Relaxed surfaces of ZrCu4Te4 (P-43m)

Miller indices refer to the conventional cell with roughly a = 6.0 Å. A slab's termination, or an adsorbate's site, needn't be the most stable one. Unless it was free, the lattice is the bulk crystal's, which may come from another functional.

A (100) slab (12 Cu, 12 Te and 3 Zr atoms), relaxed in r2SCAN+rVV10 with the first 15 atoms held:
27
Lattice="6.0447 0 0 0 6.0447 0 0 0 33.134" pbc="T T F"
Te 1.564 1.564 12.086
Te 4.481 4.481 12.086
Cu 0 0 13.545
Cu 3.022 3.022 13.545
Te 4.481 1.564 15.003
Te 1.564 4.481 15.003
Zr 0 0 16.567
Cu 3.022 0 16.567
Cu 0 3.022 16.567
Te 1.564 1.564 18.131
Te 4.481 4.481 18.131
Cu 0 0 19.589
Cu 3.022 3.022 19.589
Te 4.481 1.564 21.048
Te 1.564 4.481 21.048
Te 4.494 1.551 8.842
Te 1.551 4.494 8.842
Cu 3.022 3.022 10.338
Cu 3.022 0 10.433
Cu 0 3.022 10.433
Zr 0 0 10.469
Zr 0 0 22.593
Cu 3.022 0 22.646
Cu 0 3.022 22.646
Te 1.617 1.617 24.208
Te 4.428 4.428 24.208
Cu 0 0 25.223

A (110) slab (12 Cu, 12 Te and 3 Zr atoms), relaxed in r2SCAN+rVV10:
27
Lattice="6.0447 0 0 0 8.5484 0 0 0 27.9722" pbc="T T F"
Te 1.593 0.227 7.504
Cu 0.141 2.124 8.148
Te 4.278 6.292 9.681
Zr 5.915 8.486 9.656
Te 4.294 2.265 9.779
Cu 2.893 8.545 9.776
Cu 4.197 4.358 11.523
Te 1.517 4.247 11.741
Cu 5.918 2.171 11.829
Cu 5.887 6.313 11.795
Te 1.37 8.504 11.928
Te 4.412 1.989 13.986
Cu 3.041 4.234 13.986
Zr 5.993 4.233 13.986
Te 4.416 6.474 13.986
Cu 2.86 8.5 13.986
Te 1.37 8.504 16.045
Cu 5.918 2.171 16.143
Te 1.517 4.247 16.231
Cu 5.887 6.313 16.177
Cu 4.197 4.358 16.449
Te 4.294 2.265 18.193
Cu 2.893 8.545 18.196
Te 4.278 6.292 18.292
Zr 5.915 8.486 18.316
Cu 0.141 2.124 19.824
Te 1.593 0.227 20.468

A (100) slab (12 Cu, 12 Te and 3 Zr atoms), relaxed in r2SCAN+rVV10 with the first 13 atoms held:
27
Lattice="6.0447 0 0 0 6.0447 0 0 0 31.6757" pbc="T T F"
Te 1.564 1.564 12.086
Te 4.481 4.481 12.086
Cu 0 0 13.545
Cu 3.022 3.022 13.545
Te 4.481 1.564 15.003
Te 1.564 4.481 15.003
Zr 0 0 16.567
Cu 3.022 0 16.567
Cu 0 3.022 16.567
Te 1.564 1.564 18.131
Te 4.481 4.481 18.131
Cu 0 0 19.589
Cu 3.022 3.022 19.589
Cu 3.022 3.022 7.543
Cu 0 0 7.86
Te 4.448 1.597 8.911
Te 1.597 4.448 8.911
Cu 3.022 0 10.53
Cu 0 3.022 10.53
Zr 0 0 10.553
Te 4.497 1.548 21.003
Te 1.548 4.497 21.003
Zr 0 0 22.645
Cu 3.022 0 22.579
Cu 0 3.022 22.579
Te 1.653 1.653 24.039
Te 4.392 4.392 24.039

A (111) slab (12 Cu, 12 Te and 3 Zr atoms), relaxed in r2SCAN+rVV10 with the first 9 atoms held:
27
Lattice="8.5484 0 0 4.2742 7.4032 0 0 0 23.7247" pbc="T T F"
Cu 0 0 10.99
Cu 4.274 0 10.99
Cu 2.137 3.702 10.99
Cu 6.411 3.702 10.99
Te 2.062 1.191 11.832
Te 6.486 1.191 11.832
Te 4.274 5.022 11.832
Te 8.548 4.935 11.954
Zr 4.274 2.468 12.735
Cu 8.548 2.442 8.228
Cu 6.389 6.182 8.228
Cu 10.708 6.182 8.228
Te 0 0 8.343
Te 4.274 0.152 8.321
Te 2.269 3.626 8.321
Te 6.28 3.626 8.321
Zr 8.548 4.935 9.251
Cu 4.274 2.468 9.718
Cu 2.143 1.237 14.488
Cu 6.406 1.237 14.488
Cu 4.274 4.929 14.488
Cu 8.548 4.935 14.47
Te 8.548 2.526 15.319
Te 6.462 6.14 15.319
Te 10.635 6.14 15.319
Te 4.274 2.468 15.478
Zr 0 0 16.16

A (211) slab (20 Cu, 20 Te and 5 Zr atoms), relaxed in r2SCAN+rVV10 with the first 18 atoms held:
45
Lattice="8.5484 0 0 0 10.4697 0 0 0 26.2342" pbc="T T F"
Cu 0 1.745 11.245
Cu 4.274 1.745 11.245
Zr 0 6.98 11.245
Te 0 9.689 11.245
Te 4.274 9.567 11.331
Te 2.062 2.587 12.435
Te 6.486 2.587 12.435
Cu 2.137 5.235 12.479
Cu 6.411 5.235 12.479
Zr 4.274 3.49 13.712
Te 4.274 6.199 13.712
Cu 0 8.725 13.712
Cu 4.274 8.725 13.712
Te 0 6.077 13.799
Cu 2.137 1.745 14.946
Cu 6.411 1.745 14.946
Te 2.212 9.567 14.903
Te 6.337 9.567 14.903
Te 1.949 9.418 7.536
Te 6.6 9.418 7.536
Cu 2.071 1.369 8.244
Cu 6.477 1.369 8.244
Te 4.274 2.626 8.728
Zr 4.274 10.247 8.674
Te 0 2.59 8.791
Cu 0 4.943 9.45
Te 2.26 6.029 9.962
Te 6.288 6.029 9.962
Cu 2.117 8.709 10.029
Cu 6.431 8.709 10.029
Cu 4.274 4.372 10.71
Te 0 2.776 16.148
Cu 0 5.349 16.207
Cu 4.274 5.396 16.192
Zr 0 10.457 16.189
Te 4.274 2.615 16.344
Cu 4.274 10.408 16.407
Te 2.09 6.193 17.397
Te 6.459 6.193 17.397
Cu 2.232 8.838 17.467
Cu 6.316 8.838 17.467
Cu 0 1.539 18.323
Zr 4.274 7.011 18.695
Te 0 9.562 18.826
Te 4.274 9.737 18.888
